Relaxed structures from a DFT study of SiF2 adsorbed on hydroxylated α-Al2O3(0001), with 15.3 bridging OH per nm²

They can include metastable forms and reference structures, such as a clean host or a free molecule. Learned potentials proposed many of the starting structures, and made any amorphous part.

The free adsorbate (2 F and 1 Si atoms), relaxed in r2SCAN+rVV10:
3
pbc="F F F"
Si -0.627 0.219 0.148
F 0.251 0.451 -1.168
F 0.376 -0.67 1.02

A slab (49 Al, 2 F, 21 H, 84 O and 1 Si atoms), relaxed in r2SCAN+rVV10 with the first 35 atoms held:
157
Lattice="12.5758 0 0 -6.2879 10.891 0 0 0 24" pbc="T T F"
Al 0.001 0 5
Al 8.085 1.556 5
Al 3.594 3.112 5
Al -0.897 4.668 5
Al 7.187 6.224 5
Al 2.696 7.78 5
Al -1.796 9.335 5
O 11.002 0.59 5.137
O 1.299 1.069 5.137
O 3.871 1.453 5.137
O 6.511 2.146 5.137
O 9.383 2.625 5.137
O -0.621 3.009 5.137
O 2.019 3.702 5.137
O 4.892 4.181 5.137
O 7.464 4.565 5.137
O -2.472 5.258 5.137
O 0.401 5.737 5.137
O 2.972 6.121 5.137
O 5.612 6.814 5.137
O -4.091 7.293 5.137
O -1.519 7.677 5.137
O 1.121 8.369 5.137
O 3.994 8.848 5.137
O 6.565 9.233 5.137
O -3.37 9.925 5.137
O -0.498 10.404 5.137
O 2.074 10.789 5.137
Al 5.391 1.038 6.002
Al 0.899 2.594 6.002
Al 8.984 4.149 6.002
Al 4.492 5.705 6.002
Al 0.001 7.261 6.002
Al -4.49 8.817 6.002
Al 3.594 10.373 6.002
Al 2.695 0.52 6.279
Al 10.779 2.075 6.28
Al 6.289 3.632 6.282
Al 1.798 5.188 6.28
Al -2.695 6.741 6.282
Al 5.39 8.297 6.282
Al 0.902 9.854 6.28
O 4.276 0.064 7.282
O 6.787 0.556 7.279
O 9.596 0.932 7.277
O -0.219 1.622 7.274
O 2.299 2.115 7.277
O 5.103 2.486 7.281
O 7.869 3.178 7.278
O 10.381 3.672 7.276
O 0.613 4.045 7.277
O 3.378 4.733 7.279
O 5.892 5.226 7.279
O 8.7 5.603 7.279
O -1.113 6.29 7.279
O 1.4 6.782 7.277
O 4.21 7.155 7.278
O 6.973 7.845 7.282
O -3.092 8.344 7.283
O -0.28 8.714 7.279
O 2.48 9.399 7.28
O 4.992 9.893 7.275
O -4.77 10.268 7.284
Al 12.57 -0.001 8.146
Al -1.788 9.335 8.138
Al 8.086 1.555 8.151
Al 3.592 3.114 8.154
Al -0.901 4.668 8.151
Al 7.189 6.223 8.156
Al 2.7 7.776 8.153
Al 5.393 1.041 8.61
Al 0.89 2.606 8.603
Al 8.98 4.149 8.613
Al 4.493 5.702 8.616
Al 0.007 7.256 8.61
Al -4.492 8.818 8.617
Al 3.588 10.37 8.614
O 1.093 0.967 9.441
O -1.527 7.893 9.448
O 8.357 0.118 9.464
O 11.182 0.474 9.465
O 3.865 1.653 9.472
O 6.7 2.036 9.457
O 9.199 2.517 9.461
O -0.624 3.232 9.46
O 2.209 3.586 9.46
O 4.707 4.065 9.465
O 7.466 4.791 9.465
O -2.288 5.144 9.465
O 0.217 5.628 9.464
O 2.974 6.34 9.463
O 5.801 6.701 9.467
O 8.304 7.193 9.471
O 1.311 8.255 9.461
O 3.812 8.741 9.465
O 6.566 9.458 9.463
O -3.172 9.83 9.496
O -0.691 10.301 9.483
Al 2.644 0.54 10.333
Al 10.777 2.07 10.389
Al 6.297 3.631 10.399
Al 1.804 5.18 10.39
Al -2.696 6.73 10.398
Al 5.395 8.295 10.394
Al 0.918 9.844 10.402
Al 12.55 0.016 10.724
Al 8.066 1.576 10.72
Al 3.588 3.131 10.736
Al -0.918 4.683 10.721
Al 7.166 6.242 10.732
Al 2.68 7.796 10.726
Al -1.788 9.303 10.691
O 5.13 2.656 11.54
O -0.255 8.859 11.538
O -4.743 10.459 11.549
O 6.908 0.453 11.58
H 5.018 0.555 11.608
O 9.601 1.094 11.564
O -0.423 1.543 11.615
O 2.448 1.983 11.553
H 0.313 2.177 11.627
O 7.667 3.093 11.623
O -2.049 3.555 11.601
O 0.622 4.205 11.57
O 3.167 4.646 11.628
O 6.033 5.115 11.598
O 8.71 5.776 11.574
O -1.318 6.207 11.618
O 1.55 6.663 11.604
H -0.564 6.819 11.647
O 4.219 7.324 11.569
O 6.767 7.767 11.627
O -2.927 8.24 11.615
O 2.278 9.32 11.623
O 5.151 9.779 11.615
H 8.421 3.705 11.659
H 3.925 5.254 11.665
H 7.521 8.38 11.657
H 3.025 9.94 11.661
O -2.071 10.874 11.748
H -1.686 3.283 12.447
H 1.922 6.394 12.447
H 7.152 0.239 12.484
H 9.763 1.324 12.478
H 2.511 1.794 12.496
H 5.326 2.645 12.478
H 0.777 4.474 12.475
H 6.349 4.825 12.456
H 8.877 6.014 12.485
H 4.386 7.566 12.479
H -2.557 7.991 12.467
H -0.148 9.008 12.48
H 5.528 9.505 12.454
H -4.591 10.688 12.479
Si 3.854 0 13.564
F 5.092 1.031 13.899
F -1.637 9.49 13.91

A slab (49 Al, 2 F, 21 H, 84 O and 1 Si atoms), relaxed in r2SCAN+rVV10 with the first 35 atoms held:
157
Lattice="12.5758 0 0 -6.2879 10.891 0 0 0 24" pbc="T T F"
Al 0.001 0 5
Al 8.085 1.556 5
Al 3.594 3.112 5
Al -0.897 4.668 5
Al 7.187 6.224 5
Al 2.696 7.78 5
Al -1.796 9.335 5
O 11.002 0.59 5.137
O 1.299 1.069 5.137
O 3.871 1.453 5.137
O 6.511 2.146 5.137
O 9.383 2.625 5.137
O -0.621 3.009 5.137
O 2.019 3.702 5.137
O 4.892 4.181 5.137
O 7.464 4.565 5.137
O -2.472 5.258 5.137
O 0.401 5.737 5.137
O 2.972 6.121 5.137
O 5.612 6.814 5.137
O -4.091 7.293 5.137
O -1.519 7.677 5.137
O 1.121 8.369 5.137
O 3.994 8.848 5.137
O 6.565 9.233 5.137
O -3.37 9.925 5.137
O -0.498 10.404 5.137
O 2.074 10.789 5.137
Al 5.391 1.038 6.002
Al 0.899 2.594 6.002
Al 8.984 4.149 6.002
Al 4.492 5.705 6.002
Al 0.001 7.261 6.002
Al -4.49 8.817 6.002
Al 3.594 10.373 6.002
Al 2.697 0.52 6.28
Al 10.779 2.073 6.282
Al 6.289 3.63 6.282
Al 1.8 5.187 6.28
Al -2.695 6.744 6.279
Al 5.389 8.299 6.28
Al 0.899 9.855 6.282
O 4.276 0.065 7.279
O 6.79 0.558 7.28
O 9.598 0.935 7.279
O -0.215 1.622 7.279
O 2.298 2.114 7.277
O 5.108 2.488 7.278
O 7.871 3.178 7.282
O 10.382 3.676 7.284
O 0.618 4.046 7.279
O 3.378 4.732 7.28
O 5.891 5.225 7.275
O 8.703 5.601 7.285
O -1.114 6.287 7.282
O 1.397 6.779 7.28
O 4.206 7.155 7.278
O 6.967 7.846 7.275
O -3.091 8.338 7.277
O -0.287 8.709 7.282
O 2.479 9.401 7.278
O 4.992 9.895 7.276
O -4.776 10.269 7.278
Al -0.89 4.667 8.138
Al 7.18 6.223 8.147
Al 12.573 0 8.151
Al 8.087 1.555 8.156
Al 3.599 3.108 8.153
Al 2.696 7.779 8.151
Al -1.798 9.338 8.154
Al 5.391 1.034 8.616
Al 0.904 2.588 8.61
Al 8.981 4.15 8.617
Al 4.486 5.702 8.614
Al 0.003 7.264 8.61
Al -4.5 8.829 8.603
Al 3.59 10.372 8.613
O -0.629 3.225 9.449
O 8.28 7.19 9.441
O 8.364 0.123 9.466
O 11.186 0.476 9.466
O 1.115 0.96 9.464
O 3.873 1.673 9.463
O 6.699 2.034 9.468
O 9.202 2.525 9.472
O 2.209 3.587 9.462
O 4.71 4.073 9.466
O 7.464 4.79 9.464
O -2.274 5.162 9.497
O 0.207 5.633 9.484
O 2.967 6.341 9.465
O 5.792 6.697 9.466
O -1.524 7.876 9.473
O 1.31 8.259 9.457
O 3.809 8.74 9.462
O 6.561 9.455 9.461
O -3.181 9.81 9.461
O -0.683 10.288 9.466
Al -2.745 6.764 10.334
Al 2.702 0.512 10.39
Al 10.778 2.062 10.398
Al 6.293 3.627 10.394
Al 1.815 5.176 10.402
Al 5.387 8.293 10.389
Al 0.907 9.854 10.399
Al 12.556 0.015 10.722
Al 8.064 1.575 10.733
Al 3.578 3.128 10.726
Al -0.891 4.634 10.691
Al 7.16 6.239 10.724
Al 2.675 7.799 10.72
Al -1.802 9.354 10.737
O 0.643 4.191 11.538
O 8.732 5.792 11.549
O -0.26 8.879 11.541
O 6.931 0.447 11.598
O 9.607 1.108 11.574
O -0.421 1.538 11.619
O 2.448 1.995 11.604
H 0.334 2.15 11.648
O 5.117 2.656 11.569
O 7.665 3.099 11.628
O -2.03 3.571 11.615
O 3.176 4.652 11.623
O 6.049 5.111 11.615
O 1.516 6.676 11.581
H -0.366 6.773 11.61
O 4.21 7.317 11.564
O 6.763 7.766 11.616
O -2.94 8.206 11.554
H 7.499 8.4 11.627
O 2.277 9.316 11.624
O 5.136 9.777 11.601
O -4.768 10.427 11.57
O -2.223 10.869 11.628
H 4.823 0.586 11.665
H 8.419 3.712 11.658
H 3.923 5.272 11.661
O -1.172 6.205 11.749
H 3.031 9.928 11.66
H 2.819 1.727 12.448
H 5.498 9.506 12.448
H 7.246 0.157 12.457
H 9.774 1.347 12.485
H 5.284 2.897 12.48
H -1.659 3.323 12.468
H 0.75 4.34 12.479
H 6.425 4.838 12.455
H 8.885 6.021 12.48
H 1.761 6.463 12.484
H 4.372 7.546 12.479
H -2.873 8.015 12.497
H -0.064 8.869 12.478
H -4.611 10.694 12.476
Si -1.532 6.223 13.565
F -0.734 4.821 13.909
F -0.294 7.252 13.902

A slab (49 Al, 2 F, 21 H, 84 O and 1 Si atoms), relaxed in r2SCAN+rVV10 with the first 35 atoms held:
157
Lattice="12.5758 0 0 -6.2879 10.891 0 0 0 24" pbc="T T F"
Al 0.001 0 5
Al 8.085 1.556 5
Al 3.594 3.112 5
Al -0.897 4.668 5
Al 7.187 6.224 5
Al 2.696 7.78 5
Al -1.796 9.335 5
O 11.002 0.59 5.137
O 1.299 1.069 5.137
O 3.871 1.453 5.137
O 6.511 2.146 5.137
O 9.383 2.625 5.137
O -0.621 3.009 5.137
O 2.019 3.702 5.137
O 4.892 4.181 5.137
O 7.464 4.565 5.137
O -2.472 5.258 5.137
O 0.401 5.737 5.137
O 2.972 6.121 5.137
O 5.612 6.814 5.137
O -4.091 7.293 5.137
O -1.519 7.677 5.137
O 1.121 8.369 5.137
O 3.994 8.848 5.137
O 6.565 9.233 5.137
O -3.37 9.925 5.137
O -0.498 10.404 5.137
O 2.074 10.789 5.137
Al 5.391 1.038 6.002
Al 0.899 2.594 6.002
Al 8.984 4.149 6.002
Al 4.492 5.705 6.002
Al 0.001 7.261 6.002
Al -4.49 8.817 6.002
Al 3.594 10.373 6.002
Al 2.695 0.52 6.279
Al 10.779 2.075 6.279
Al 6.289 3.632 6.283
Al 1.798 5.187 6.28
Al -2.695 6.741 6.282
Al 5.39 8.297 6.282
Al 0.902 9.854 6.28
O 4.276 0.063 7.282
O 6.787 0.556 7.28
O 9.596 0.932 7.276
O -0.22 1.623 7.274
O 2.298 2.114 7.277
O 5.103 2.485 7.282
O 7.869 3.177 7.278
O 10.381 3.672 7.276
O 0.613 4.046 7.277
O 3.378 4.732 7.279
O 5.891 5.225 7.28
O 8.699 5.603 7.279
O -1.114 6.291 7.28
O 1.4 6.782 7.277
O 4.21 7.154 7.278
O 6.973 7.845 7.282
O -3.093 8.345 7.285
O -0.28 8.715 7.28
O 2.48 9.399 7.279
O 4.992 9.893 7.275
O -4.771 10.268 7.284
Al 12.57 0 8.145
Al -1.789 9.335 8.14
Al 8.087 1.555 8.151
Al 3.591 3.112 8.154
Al -0.901 4.669 8.152
Al 7.188 6.223 8.157
Al 2.7 7.775 8.153
Al 5.392 1.04 8.61
Al 0.889 2.606 8.603
Al 8.98 4.15 8.614
Al 4.493 5.7 8.616
Al 0.006 7.257 8.612
Al -4.493 8.819 8.618
Al 3.588 10.369 8.613
O 1.09 0.969 9.44
O 8.36 0.118 9.462
O 11.181 0.474 9.463
O 3.863 1.648 9.473
O 6.701 2.034 9.458
O 9.2 2.518 9.461
O -0.626 3.234 9.46
O 2.208 3.584 9.46
O 4.706 4.062 9.465
O 7.465 4.79 9.466
O -2.289 5.147 9.466
O 0.217 5.629 9.464
O 2.974 6.339 9.463
O 5.8 6.699 9.467
O 8.303 7.193 9.472
O -1.526 7.898 9.452
O 1.311 8.255 9.463
O 3.812 8.739 9.464
O 6.564 9.457 9.462
O -3.174 9.834 9.5
O -0.69 10.304 9.488
Al 2.632 0.54 10.342
Al 10.779 2.072 10.388
Al 6.296 3.627 10.398
Al 1.803 5.178 10.39
Al -2.695 6.735 10.399
Al 5.393 8.292 10.393
Al 0.922 9.848 10.403
Al 12.542 0.013 10.72
Al 8.069 1.576 10.72
Al 3.584 3.126 10.735
Al -0.918 4.685 10.723
Al 7.165 6.24 10.733
Al 2.679 7.792 10.725
Al -1.787 9.317 10.694
O 5.129 2.639 11.536
O -0.254 8.859 11.542
O 6.929 0.448 11.588
H 4.927 0.644 11.597
O 9.606 1.096 11.563
O -0.422 1.541 11.614
O 2.453 1.98 11.562
H 0.32 2.168 11.63
O 7.667 3.093 11.623
O -2.049 3.556 11.602
O 0.622 4.204 11.566
O 3.168 4.643 11.627
O 6.031 5.109 11.598
O 8.709 5.779 11.575
O -1.32 6.208 11.619
O 1.55 6.661 11.605
H -0.565 6.819 11.648
O 4.219 7.318 11.567
O 6.764 7.766 11.627
O -2.928 8.248 11.613
O 2.281 9.315 11.625
O 5.143 9.776 11.611
O -4.757 10.457 11.552
H 8.42 3.707 11.659
H 3.926 5.251 11.663
H 7.516 8.381 11.659
H 3.032 9.931 11.662
O -2.086 10.88 11.768
H -1.684 3.284 12.447
H 1.921 6.39 12.448
H 7.215 0.222 12.477
H 9.77 1.328 12.477
H 2.587 1.777 12.492
H 5.314 2.632 12.477
H 0.787 4.455 12.475
H 6.346 4.819 12.457
H 8.878 6.013 12.487
H 4.387 7.558 12.478
H -2.576 8.005 12.475
H -0.12 8.991 12.483
H 5.52 9.504 12.452
H -4.642 10.739 12.465
Si -2.053 10.611 13.625
F 2.727 0.39 13.874
F 5.08 1.108 13.9
